Relaxed structures from a DFT study of W substituting for Al at the Σ3 (111)[1-10] symmetric tilt grain boundary in CsCl-type RhAl

They can include metastable forms and reference structures, such as a clean host or a free molecule. Learned potentials proposed many of the starting structures, and made any amorphous part.

A periodic cell (Al63Rh64W), relaxed in r2SCAN:
128
Lattice="11.9142 0 0 0 11.9142 0 0 0 11.9142" pbc="T T T"
Rh 5.959 5.96 0.001
Rh 8.933 5.96 0.001
Rh 5.959 8.932 0
Rh 8.932 8.933 0
W 1.488 1.489 1.49
Al 4.497 1.489 1.489
Al 7.445 1.489 1.49
Al 10.394 1.489 1.49
Al 1.489 4.495 1.49
Al 4.475 4.476 1.489
Al 7.446 4.467 1.49
Al 10.416 4.477 1.49
Al 1.488 7.446 1.49
Al 4.466 7.446 1.49
Al 7.446 7.446 1.49
Al 10.425 7.446 1.49
Al 1.488 10.397 1.49
Al 4.475 10.416 1.489
Al 7.445 10.425 1.49
Al 10.415 10.416 1.49
Rh 2.986 2.982 2.988
Rh 5.958 2.983 2.984
Rh 8.934 2.983 2.984
Rh 11.906 2.983 2.988
Rh 2.982 5.958 2.983
Rh 5.959 5.96 2.979
Rh 8.932 5.96 2.979
Rh 11.909 5.957 2.983
Rh 2.982 8.934 2.983
Rh 5.958 8.932 2.979
Rh 8.932 8.933 2.979
Rh 11.91 8.934 2.983
Rh 2.986 11.909 2.987
Rh 5.957 11.91 2.983
Rh 8.932 11.91 2.984
Rh 11.905 11.91 2.989
Al 1.488 1.489 4.5
Al 4.477 1.489 4.479
Al 7.446 1.489 4.468
Al 10.414 1.489 4.479
Al 1.489 4.476 4.478
Al 4.48 4.481 4.482
Al 7.446 4.47 4.471
Al 10.412 4.481 4.481
Al 1.488 7.446 4.467
Al 4.469 7.446 4.471
Al 7.446 7.446 4.469
Al 10.422 7.446 4.47
Al 1.488 10.416 4.477
Al 4.479 10.412 4.481
Al 7.445 10.422 4.471
Al 10.412 10.412 4.481
Rh 5.959 0 5.96
Rh 8.932 0 5.961
Rh 2.983 2.983 5.96
Rh 5.96 2.978 5.96
Rh 8.932 2.979 5.961
Rh 11.909 2.983 5.96
Rh -0.001 5.96 5.96
Rh 2.978 5.96 5.96
Rh 5.959 5.959 5.959
Rh 8.933 5.959 5.959
Rh -0.001 8.932 5.96
Rh 2.978 8.933 5.96
Rh 5.958 8.933 5.959
Rh 8.933 8.933 5.959
Rh 2.982 11.91 5.959
Rh 11.909 11.909 5.96
Al 1.488 1.489 7.447
Al 4.467 1.489 7.447
Al 7.446 1.489 7.447
Al 10.424 1.489 7.447
Al 1.488 4.467 7.447
Al 4.469 4.471 7.447
Al 7.446 4.468 7.447
Al 10.422 4.47 7.447
Al 1.488 7.446 7.447
Al 4.467 7.446 7.447
Al 7.446 7.446 7.447
Al 10.424 7.446 7.447
Al 1.488 10.425 7.447
Al 4.469 10.422 7.447
Al 7.446 10.424 7.447
Al 10.422 10.422 7.447
Rh 5.959 -0.001 8.933
Rh 8.931 0 8.934
Rh 2.982 2.983 8.934
Rh 5.959 2.979 8.933
Rh 8.932 2.979 8.933
Rh 11.909 2.982 8.935
Rh -0.001 5.96 8.934
Rh 2.978 5.96 8.934
Rh 5.958 5.959 8.934
Rh 8.933 5.959 8.935
Rh -0.001 8.932 8.934
Rh 2.978 8.932 8.933
Rh 5.958 8.933 8.934
Rh 8.932 8.934 8.934
Rh 2.983 11.909 8.934
Rh 11.908 11.909 8.934
Al 1.489 1.489 10.394
Al 4.477 1.489 10.415
Al 7.445 1.489 10.425
Al 10.414 1.489 10.415
Al 1.489 4.477 10.416
Al 4.48 4.48 10.413
Al 7.446 4.47 10.423
Al 10.412 4.481 10.413
Al 1.488 7.446 10.427
Al 4.469 7.446 10.423
Al 7.445 7.446 10.425
Al 10.422 7.446 10.423
Al 1.488 10.416 10.416
Al 4.48 10.412 10.412
Al 7.445 10.422 10.423
Al 10.411 10.412 10.412
Rh 2.986 2.983 11.905
Rh 5.959 2.982 11.91
Rh 8.934 2.983 11.91
Rh 11.905 2.984 11.907
Rh 2.981 5.958 11.911
Rh 11.909 5.958 11.91
Rh 2.982 8.935 11.911
Rh 11.909 8.935 11.911
Rh 2.984 11.909 11.905
Rh 5.958 11.909 11.91
Rh 8.933 11.909 11.91
Rh 11.905 11.911 11.906

A periodic cell (Al55Rh56W), relaxed in r2SCAN with the first 20 atoms held:
112
Lattice="8.4246 0 0 4.2123 7.2959 0 0 0 24.8671" pbc="T T T"
Rh 2.106 1.216 0
Rh 6.318 1.216 0
Rh 4.212 4.864 0
Rh 8.425 4.864 0
Al 0 0 1.223
Al 4.212 0 1.223
Al 2.106 3.648 1.223
Al 6.318 3.648 1.223
Rh 4.212 2.432 1.934
Rh 8.425 2.432 1.934
Rh 6.318 6.08 1.934
Rh 10.531 6.08 1.934
Rh 4.212 2.432 22.933
Rh 8.425 2.432 22.933
Rh 6.318 6.08 22.933
Rh 10.531 6.08 22.933
Al 0 0 23.644
Al 4.212 0 23.644
Al 2.106 3.648 23.644
Al 6.318 3.648 23.644
Al 2.106 1.215 2.702
Al 6.319 1.215 2.702
Al 4.212 4.864 2.702
Al 8.425 4.864 2.698
Rh 2.105 3.648 3.674
Rh 6.319 3.648 3.674
Rh 4.212 7.295 3.675
Rh 8.424 7.294 3.674
Al 4.212 2.43 4.465
Al 8.425 2.43 4.47
Al 6.318 6.079 4.47
Al 10.532 6.079 4.469
Rh 8.425 4.862 5.346
Rh 2.109 1.216 5.351
Rh 6.316 1.216 5.351
Rh 4.212 4.86 5.351
Al 4.212 0 6.206
Al 2.108 3.644 6.205
Al 6.317 3.645 6.205
Al 4.212 7.293 6.209
Rh 4.212 2.43 7.094
Rh 8.425 2.434 7.065
Rh 6.322 6.075 7.064
Rh 10.526 6.074 7.064
Al 2.094 1.205 7.926
Al 6.33 1.205 7.925
Al 4.212 4.875 7.926
Al 8.424 4.86 7.91
Rh 2.105 3.645 8.756
Rh 6.319 3.645 8.755
Rh 4.212 7.292 8.76
Rh 8.424 7.291 8.756
Al 8.424 2.422 9.713
Al 6.314 6.078 9.712
Al 10.534 6.078 9.712
W 4.212 2.429 9.786
Rh 8.424 4.859 10.441
Rh 2.098 1.207 10.484
Rh 6.324 1.206 10.484
Rh 4.212 4.868 10.484
Al 6.373 3.676 11.234
Al 10.475 3.677 11.235
Al 8.423 7.229 11.234
Al 4.212 7.293 11.236
Rh 4.211 2.431 12.426
Rh 8.425 2.428 12.446
Rh 6.317 6.079 12.446
Rh 10.531 6.079 12.446
Al 2.105 3.642 13.685
Al 6.319 3.642 13.685
Al 4.212 7.289 13.681
Al 8.424 7.288 13.685
Rh 2.115 1.214 14.386
Rh 6.309 1.214 14.386
Rh 4.212 4.847 14.385
Rh 8.424 4.857 14.393
Al 4.212 2.425 15.192
Al 8.424 2.423 15.161
Al 6.316 6.075 15.161
Al 10.532 6.075 15.161
Rh 2.105 3.644 16.131
Rh 6.319 3.644 16.13
Rh 4.212 7.29 16.124
Rh 8.424 7.288 16.13
Al 2.106 1.21 16.929
Al 6.319 1.21 16.929
Al 4.212 4.859 16.929
Al 8.424 4.859 16.932
Rh 4.212 2.427 17.809
Rh 8.424 2.426 17.804
Rh 6.317 6.075 17.804
Rh 10.531 6.076 17.804
Al 2.105 3.644 18.663
Al 6.319 3.644 18.663
Al 4.212 7.292 18.662
Al 8.424 7.292 18.663
Rh 2.106 1.213 19.517
Rh 6.318 1.213 19.517
Rh 4.212 4.861 19.518
Rh 8.424 4.861 19.518
Al 4.212 2.43 20.398
Al 8.424 2.429 20.395
Al 6.318 6.078 20.395
Al 10.531 6.078 20.395
Rh 2.106 3.646 21.195
Rh 6.319 3.646 21.195
Rh 4.212 7.295 21.194
Rh 8.424 7.294 21.195
Al 2.106 1.215 22.162
Al 6.319 1.215 22.162
Al 4.212 4.864 22.162
Al 8.425 4.864 22.163

A periodic cell (Al55Rh56W), relaxed in r2SCAN with the first 20 atoms held:
112
Lattice="8.4246 0 0 4.2123 7.2959 0 0 0 24.8671" pbc="T T T"
Rh 2.106 1.216 0
Rh 6.318 1.216 0
Rh 4.212 4.864 0
Rh 8.425 4.864 0
Al 0 0 1.223
Al 4.212 0 1.223
Al 2.106 3.648 1.223
Al 6.318 3.648 1.223
Rh 4.212 2.432 1.934
Rh 8.425 2.432 1.934
Rh 6.318 6.08 1.934
Rh 10.531 6.08 1.934
Rh 4.212 2.432 22.933
Rh 8.425 2.432 22.933
Rh 6.318 6.08 22.933
Rh 10.531 6.08 22.933
Al 0 0 23.644
Al 4.212 0 23.644
Al 2.106 3.648 23.644
Al 6.318 3.648 23.644
Al 2.106 1.216 2.704
Al 6.318 1.216 2.704
Al 4.212 4.863 2.704
Al 8.424 4.864 2.703
Rh 0 -0.001 3.674
Rh 6.32 3.648 3.673
Rh 10.529 3.648 3.673
Rh 8.424 7.294 3.673
Al 4.212 2.43 4.468
Al 8.424 2.431 4.469
Al 6.319 6.078 4.469
Al 10.53 6.079 4.469
Rh 2.107 1.215 5.349
Rh 6.317 1.215 5.349
Rh 4.212 4.861 5.349
Rh 8.424 4.862 5.352
Al 2.107 3.645 6.205
Al 6.318 3.645 6.205
Al 4.212 7.293 6.202
Al 8.425 7.294 6.204
Rh 4.212 2.429 7.062
Rh 8.425 2.428 7.06
Rh 6.317 6.077 7.06
Rh 10.532 6.077 7.06
Al 2.106 1.212 7.93
Al 6.319 1.211 7.93
Al 4.212 4.861 7.932
Al 8.425 4.859 7.94
Rh 4.212 0.004 8.743
Rh 2.113 3.64 8.744
Rh 6.311 3.64 8.744
Rh 4.213 7.293 8.753
Al 4.212 2.426 9.692
Al 8.424 2.45 9.681
Al 6.338 6.063 9.68
Al 10.511 6.063 9.68
Rh 2.096 1.205 10.492
Rh 6.327 1.206 10.493
Rh 4.212 4.867 10.496
Rh 8.424 4.859 10.499
Al 4.212 0.005 11.206
Al 2.113 3.638 11.206
Al 6.31 3.638 11.207
W 4.211 7.29 11.334
Rh 4.212 2.428 12.413
Rh 8.424 2.443 12.393
Rh 6.328 6.069 12.394
Rh 10.518 6.069 12.393
Al 2.103 3.644 13.665
Al 6.322 3.644 13.666
Al 8.424 7.288 13.666
Al 4.212 7.291 13.786
Rh 2.107 1.212 14.379
Rh 6.317 1.212 14.378
Rh 4.212 4.858 14.377
Rh 8.425 4.859 14.402
Al 4.212 2.427 15.154
Al 8.424 2.437 15.166
Al 6.327 6.07 15.166
Al 10.522 6.07 15.166
Rh 4.212 -0.001 16.124
Rh 2.11 3.642 16.123
Rh 6.315 3.641 16.124
Rh 4.212 7.292 16.164
Al 2.11 1.214 16.927
Al 6.314 1.214 16.927
Al 4.212 4.855 16.926
Al 8.425 4.859 16.932
Rh 4.212 2.429 17.806
Rh 8.425 2.429 17.811
Rh 6.319 6.075 17.811
Rh 10.53 6.075 17.811
Al 2.106 3.645 18.66
Al 6.319 3.645 18.66
Al 4.212 7.293 18.678
Al 8.424 7.293 18.66
Rh 2.107 1.214 19.518
Rh 6.317 1.215 19.518
Rh 4.212 4.861 19.518
Rh 8.425 4.862 19.519
Al 4.212 2.431 20.396
Al 8.425 2.431 20.397
Al 6.319 6.078 20.397
Al 10.53 6.078 20.397
Rh 4.212 -0.001 21.194
Rh 2.106 3.647 21.194
Rh 6.318 3.647 21.194
Rh 4.212 7.295 21.197
Al 2.107 1.216 22.161
Al 6.318 1.216 22.162
Al 4.212 4.863 22.162
Al 8.425 4.864 22.163

A slab (Al55Rh56W), relaxed in r2SCAN with the first 20 atoms held:
112
Lattice="8.4246 0 0 4.2123 7.2959 0 0 0 36.31" pbc="T T F"
Rh 4.208 2.438 16.63
Rh 8.42 2.438 16.63
Rh 6.314 6.086 16.63
Rh 10.526 6.086 16.63
Al 4.208 0.006 17.323
Al 8.421 0.006 17.323
Al 6.314 3.654 17.323
Al 10.527 3.654 17.323
Rh 2.102 1.222 18.542
Rh 6.314 1.222 18.542
Rh 4.208 4.87 18.542
Rh 8.42 4.87 18.542
Al 4.208 0.006 19.759
Al 8.421 0.006 19.759
Al 6.314 3.654 19.759
Al 10.527 3.654 19.759
Rh 4.208 2.438 20.448
Rh 8.42 2.438 20.448
Rh 6.314 6.086 20.448
Rh 10.526 6.086 20.448
Rh 4.207 2.438 6.426
Rh 8.42 2.416 6.496
Rh 6.295 6.094 6.496
Rh 10.544 6.094 6.496
Al 8.42 0.004 7.045
Al 6.352 3.674 7.054
Al 10.488 3.674 7.054
Al 8.42 7.256 7.055
Rh 2.088 1.212 8.073
Rh 6.327 1.212 8.073
Rh 4.207 4.883 8.072
Rh 8.42 4.867 8.102
W 4.207 2.436 8.744
Al 8.42 2.441 8.883
Al 6.319 6.081 8.883
Al 10.521 6.081 8.883
Rh 4.207 0.01 9.776
Rh 8.42 0.004 9.782
Rh 2.107 3.65 9.777
Rh 6.308 3.65 9.777
Al 2.094 1.215 10.6
Al 6.321 1.215 10.6
Al 4.207 4.877 10.6
Al 8.42 4.868 10.61
Rh 4.207 2.436 11.488
Rh 8.42 2.443 11.492
Rh 6.319 6.082 11.492
Rh 10.52 6.082 11.492
Al 4.207 0.006 12.32
Al 8.42 0.004 12.317
Al 6.312 3.652 12.321
Al 10.527 3.652 12.321
Rh 2.102 1.221 13.195
Rh 6.313 1.221 13.195
Rh 4.208 4.869 13.195
Rh 8.42 4.869 13.2
Al 4.208 2.437 14.083
Al 8.42 2.436 14.076
Al 6.313 6.085 14.076
Al 10.527 6.085 14.076
Rh 4.208 0.005 14.875
Rh 8.42 0.005 14.874
Rh 6.314 3.653 14.875
Rh 10.526 3.653 14.875
Al 2.101 1.222 15.838
Al 6.315 1.221 15.838
Al 4.208 4.87 15.838
Al 8.42 4.869 15.84
Al 2.102 1.222 21.248
Al 6.314 1.222 21.248
Al 4.208 4.87 21.248
Al 8.42 4.87 21.248
Rh 4.208 0.005 22.202
Rh 8.42 0.006 22.202
Rh 6.314 3.654 22.202
Rh 10.526 3.654 22.202
Al 4.208 2.438 23.013
Al 8.42 2.438 23.014
Al 6.314 6.086 23.014
Al 10.526 6.086 23.014
Rh 2.102 1.222 23.878
Rh 6.314 1.222 23.878
Rh 4.208 4.87 23.878
Rh 8.42 4.87 23.878
Al 4.208 0.006 24.754
Al 8.42 0.006 24.754
Al 6.314 3.654 24.754
Al 10.526 3.654 24.754
Rh 4.208 2.438 25.588
Rh 8.42 2.438 25.588
Rh 6.314 6.086 25.588
Rh 10.526 6.086 25.588
Al 2.102 1.222 26.477
Al 6.314 1.222 26.477
Al 4.208 4.87 26.477
Al 8.42 4.87 26.477
Rh 4.208 0.007 27.261
Rh 8.42 0.007 27.261
Rh 6.314 3.655 27.261
Rh 10.526 3.655 27.261
Al 4.208 2.439 28.317
Al 8.42 2.439 28.318
Al 6.314 6.087 28.317
Al 10.526 6.087 28.317
Rh 2.101 1.224 28.961
Rh 6.314 1.224 28.961
Rh 4.208 4.872 28.961
Rh 8.42 4.872 28.961
Al 4.208 0.007 29.819
Al 8.42 0.007 29.819
Al 6.314 3.655 29.819
Al 10.526 3.655 29.819

A slab (Al55Rh56W), relaxed in r2SCAN with the first 20 atoms held:
112
Lattice="8.4246 0 0 4.2123 7.2959 0 0 0 36.31" pbc="T T F"
Rh 4.208 2.438 16.63
Rh 8.42 2.438 16.63
Rh 6.314 6.086 16.63
Rh 10.526 6.086 16.63
Al 4.208 0.006 17.323
Al 8.421 0.006 17.323
Al 6.314 3.654 17.323
Al 10.527 3.654 17.323
Rh 2.102 1.222 18.542
Rh 6.314 1.222 18.542
Rh 4.208 4.87 18.542
Rh 8.42 4.87 18.542
Al 4.208 0.006 19.759
Al 8.421 0.006 19.759
Al 6.314 3.654 19.759
Al 10.527 3.654 19.759
Rh 4.208 2.438 20.448
Rh 8.42 2.438 20.448
Rh 6.314 6.086 20.448
Rh 10.526 6.086 20.448
Rh 8.419 2.322 6.454
Rh 4.207 2.436 6.533
Rh 6.216 6.139 6.453
Rh 10.623 6.139 6.453
Al 4.207 0 7.091
W 8.419 0.002 7.146
Al 6.316 3.652 7.09
Al 10.522 3.652 7.09
Rh 8.419 4.867 8.034
Rh 2.116 1.228 8.071
Rh 6.298 1.228 8.071
Rh 4.207 4.849 8.072
Al 4.207 2.435 8.918
Al 8.419 2.46 8.887
Al 6.335 6.071 8.886
Al 10.504 6.071 8.886
Rh 4.207 0.001 9.787
Rh 8.419 0.002 9.774
Rh 6.315 3.653 9.787
Rh 10.524 3.653 9.787
Al 2.104 1.221 10.598
Al 6.311 1.221 10.598
Al 4.207 4.864 10.599
Al 8.419 4.867 10.58
Rh 4.207 2.436 11.501
Rh 8.42 2.432 11.493
Rh 6.31 6.087 11.494
Rh 10.529 6.087 11.494
Al 4.207 0.002 12.318
Al 8.42 0.005 12.334
Al 6.315 3.653 12.318
Al 10.524 3.653 12.318
Rh 2.101 1.221 13.198
Rh 6.314 1.221 13.198
Rh 4.207 4.87 13.198
Rh 8.42 4.869 13.19
Al 4.208 2.437 14.078
Al 8.42 2.438 14.075
Al 6.315 6.084 14.075
Al 10.525 6.084 14.075
Rh 4.208 0.004 14.875
Rh 8.42 0.005 14.879
Rh 6.314 3.654 14.875
Rh 10.525 3.654 14.875
Al 2.102 1.222 15.837
Al 6.314 1.222 15.837
Al 4.208 4.869 15.837
Al 8.42 4.869 15.834
Al 2.102 1.222 21.248
Al 6.314 1.222 21.248
Al 4.208 4.87 21.248
Al 8.42 4.87 21.248
Rh 4.208 0.005 22.202
Rh 8.42 0.005 22.202
Rh 6.314 3.654 22.202
Rh 10.526 3.654 22.202
Al 4.208 2.438 23.013
Al 8.42 2.438 23.014
Al 6.314 6.086 23.014
Al 10.526 6.085 23.014
Rh 2.102 1.222 23.878
Rh 6.314 1.222 23.878
Rh 4.208 4.87 23.878
Rh 8.42 4.87 23.878
Al 4.208 0.006 24.754
Al 8.42 0.006 24.754
Al 6.314 3.654 24.754
Al 10.526 3.654 24.754
Rh 4.208 2.438 25.588
Rh 8.42 2.438 25.588
Rh 6.314 6.086 25.588
Rh 10.526 6.086 25.588
Al 2.101 1.222 26.476
Al 6.314 1.222 26.476
Al 4.208 4.87 26.476
Al 8.42 4.87 26.476
Rh 4.208 0.007 27.26
Rh 8.42 0.007 27.261
Rh 6.314 3.655 27.26
Rh 10.526 3.655 27.26
Al 4.208 2.439 28.317
Al 8.42 2.439 28.317
Al 6.314 6.087 28.317
Al 10.526 6.087 28.317
Rh 2.101 1.223 28.961
Rh 6.314 1.223 28.961
Rh 4.208 4.871 28.961
Rh 8.42 4.871 28.961
Al 4.208 0.006 29.819
Al 8.42 0.006 29.819
Al 6.314 3.654 29.819
Al 10.526 3.654 29.819

A slab (Al55Rh56W), relaxed in r2SCAN with the first 20 atoms held:
112
Lattice="8.4246 0 0 4.2123 7.2959 0 0 0 36.31" pbc="T T F"
Rh 4.208 2.438 16.63
Rh 8.42 2.438 16.63
Rh 6.314 6.086 16.63
Rh 10.526 6.086 16.63
Al 4.208 0.006 17.323
Al 8.421 0.006 17.323
Al 6.314 3.654 17.323
Al 10.527 3.654 17.323
Rh 2.102 1.222 18.542
Rh 6.314 1.222 18.542
Rh 4.208 4.87 18.542
Rh 8.42 4.87 18.542
Al 4.208 0.006 19.759
Al 8.421 0.006 19.759
Al 6.314 3.654 19.759
Al 10.527 3.654 19.759
Rh 4.208 2.438 20.448
Rh 8.42 2.438 20.448
Rh 6.314 6.086 20.448
Rh 10.526 6.086 20.448
Rh 4.208 2.438 6.502
Rh 8.42 2.438 6.502
Rh 6.314 6.085 6.502
Rh 10.526 6.085 6.502
Al 4.208 0.007 7.135
Al 8.42 0.007 7.135
Al 6.314 3.655 7.135
Al 10.526 3.655 7.135
Rh 2.101 1.222 8.092
Rh 6.314 1.222 8.092
Rh 4.208 4.87 8.092
Rh 8.42 4.87 8.092
Al 4.208 2.438 8.889
Al 8.42 2.438 8.889
Al 6.314 6.086 8.889
Al 10.526 6.086 8.889
Rh 4.208 0.006 9.799
Rh 8.42 0.006 9.799
Rh 6.314 3.654 9.799
Rh 10.526 3.654 9.799
Al 2.102 1.221 10.591
Al 6.314 1.221 10.591
Al 4.208 4.869 10.591
Al 8.42 4.869 10.591
Rh 4.208 2.438 11.5
Rh 8.42 2.438 11.5
Rh 6.314 6.086 11.5
Rh 10.526 6.086 11.5
Al 4.208 0.005 12.32
Al 8.42 0.005 12.32
Al 6.314 3.653 12.32
Al 10.526 3.653 12.32
Rh 2.102 1.222 13.199
Rh 6.314 1.222 13.199
Rh 4.208 4.87 13.199
Rh 8.42 4.87 13.199
Al 4.208 2.437 14.074
Al 8.42 2.437 14.073
Al 6.314 6.085 14.073
Al 10.526 6.085 14.073
Rh 4.208 0.005 14.877
Rh 8.42 0.005 14.877
Rh 6.314 3.653 14.877
Rh 10.526 3.653 14.877
Al 2.102 1.222 15.833
Al 6.314 1.222 15.833
Al 4.208 4.87 15.833
Al 8.42 4.87 15.833
Al 2.102 1.222 21.24
Al 6.314 1.222 21.24
Al 4.208 4.869 21.24
Al 8.42 4.869 21.237
Rh 4.208 0.004 22.205
Rh 8.42 0.005 22.207
Rh 6.314 3.653 22.206
Rh 10.526 3.653 22.206
Al 4.208 2.437 23.009
Al 8.42 2.436 23.004
Al 6.314 6.085 23.005
Al 10.527 6.085 23.005
Rh 2.105 1.222 23.883
Rh 6.311 1.222 23.883
Rh 4.208 4.866 23.884
Rh 8.42 4.869 23.88
Al 2.109 3.648 24.749
Al 6.307 3.648 24.749
Al 4.208 0.012 24.75
Al 8.42 0.004 24.757
Rh 8.42 2.437 25.589
Rh 6.316 6.083 25.59
Rh 10.525 6.083 25.59
Rh 4.208 2.435 25.65
Al 8.42 4.867 26.447
Al 2.098 1.217 26.461
Al 6.319 1.217 26.461
Al 4.208 4.873 26.461
Rh 8.42 0.004 27.296
Rh 6.319 3.655 27.27
Rh 10.522 3.655 27.27
Rh 8.42 7.294 27.272
Al 8.42 2.448 28.292
Al 6.324 6.078 28.296
Al 10.517 6.078 28.296
W 4.208 2.436 28.458
Rh 8.42 4.868 28.94
Rh 2.08 1.208 28.952
Rh 6.336 1.208 28.952
Rh 4.208 4.892 28.952
Al 6.367 3.682 29.829
Al 10.474 3.682 29.829
Al 8.42 7.238 29.83
Al 8.42 0.003 29.856
